Relaxed crystal structures

V5Ge3N (P63/mcm), relaxed in r2SCAN:
{"group": "P6_3/mcm", "cell": {"a": 7.224, "c": 5.077}, "sites": [["V", "4d", "1/3", "2/3", 0], ["V", "6g", 0.2209, 0, 0.25], ["Ge", "6g", 0.592, 0, 0.25], ["N", "2b", 0, 0, 0]]}

Zr3V5Si (C2/m), relaxed in r2SCAN:
{"group": "C2/m", "cell": {"a": 8.881, "b": 5.222, "c": 13.029, "beta": 90.93}, "sites": [["Zr", "4i", 0.1615, 0, 0.7973], ["Zr", "4i", 0.1669, 0, 0.5437], ["Zr", "4i", 0.4961, 0, 0.874], ["V", "2a", 0, 0, 0], ["V", "2d", 0, 0.5, 0.5], ["V", "4e", 0.25, 0.25, 0], ["V", "4i", 0.3465, 0, 0.3302], ["V", "8j", 0.0897, 0.2491, 0.3314], ["Si", "4i", 0.1723, 0, 0.1654]]}

Sc3V5N (P4/mmm), relaxed in r2SCAN:
{"group": "P4/mmm", "cell": {"a": 3.156, "c": 14.013}, "sites": [["N", "1a", 0, 0, 0], ["Sc", "1c", 0.5, 0.5, 0], ["Sc", "2g", 0, 0, 0.1636], ["V", "2h", 0.5, 0.5, 0.2966], ["V", "2g", 0, 0, 0.3964], ["V", "1d", 0.5, 0.5, 0.5]]}

V5PS3 (Cm), relaxed in r2SCAN:
{"group": "Cm", "cell": {"a": 12.722, "b": 3.18, "c": 9.016, "beta": 135.19}, "sites": [["V", "2a", 0, 0, 0], ["V", "2a", 0.3781, 0, 0.077], ["V", "2a", 0.3012, 0, 0.6809], ["V", "2a", 0.6217, 0, 0.922], ["V", "2a", 0.6993, 0, 0.3217], ["P", "2a", 0.2718, 0, 0.2081], ["S", "2a", 0.0626, 0, 0.3332], ["S", "2a", 0.7292, 0, 0.7932], ["S", "2a", 0.9369, 0, 0.6668]]}

TiV5N3 (Cm), relaxed in r2SCAN:
{"group": "Cm", "cell": {"a": 4.922, "b": 8.521, "c": 4.546, "beta": 89.36}, "sites": [["Ti", "2a", 0.328, 0, 0.265], ["V", "4b", 0.8226, 0.1686, 0.267], ["V", "2a", 0.6581, 0, 0.769], ["V", "4b", 0.1592, 0.1709, 0.778], ["N", "2a", -0.0149, 0, 0.0146], ["N", "4b", -0.0069, 0.3312, 0.5254]]}

Ti3V5Al (Imm2), relaxed in r2SCAN:
{"group": "Imm2", "cell": {"a": 3.145, "b": 9.296, "c": 9.437}, "sites": [["Al", "2a", 0, 0, 0], ["Ti", "2a", 0, 0, 0.3556], ["V", "2a", 0, 0, 0.6759], ["V", "4d", 0, 0.3355, 0.0152], ["V", "4d", 0, 0.3353, 0.3339], ["Ti", "4d", 0, 0.3283, 0.6759]]}

V5ReH3 (Cm), relaxed in r2SCAN:
{"group": "Cm", "cell": {"a": 4.333, "b": 9.226, "c": 4.39, "beta": 90.42}, "sites": [["Re", "2a", 0.735, 0, 0.265], ["V", "4b", 0.7402, 0.3376, 0.2593], ["V", "2a", 0.2526, 0, 0.7404], ["V", "4b", 0.2379, 0.3341, 0.7302], ["H", "2a", -0.1216, 0, -0.1146], ["H", "4b", -0.0113, 0.2524, -0.0053]]}

Ti3V5Al (Imm2), relaxed in PBEsol:
{"group": "Imm2", "cell": {"a": 3.149, "b": 8.909, "c": 9.194}, "sites": [["Al", "2a", 0, 0, 0], ["Ti", "2a", 0, 0, 0.3659], ["V", "2a", 0, 0, 0.6832], ["V", "4d", 0, 0.3298, 0.0164], ["V", "4d", 0, 0.3291, 0.3431], ["Ti", "4d", 0, 0.326, 0.6798]]}

V5ReN3 (Cm), relaxed in r2SCAN:
{"group": "Cm", "cell": {"a": 4.911, "b": 8.496, "c": 4.558, "beta": 89.27}, "sites": [["Re", "2a", 0.333, 0, 0.255], ["V", "4b", 0.846, 0.1679, 0.2584], ["V", "2a", 0.6729, 0, 0.7648], ["V", "4b", 0.1782, 0.1651, 0.7614], ["N", "2a", 0.0005, 0, 0.006], ["N", "4b", 0.0146, 0.3315, 0.5146]]}
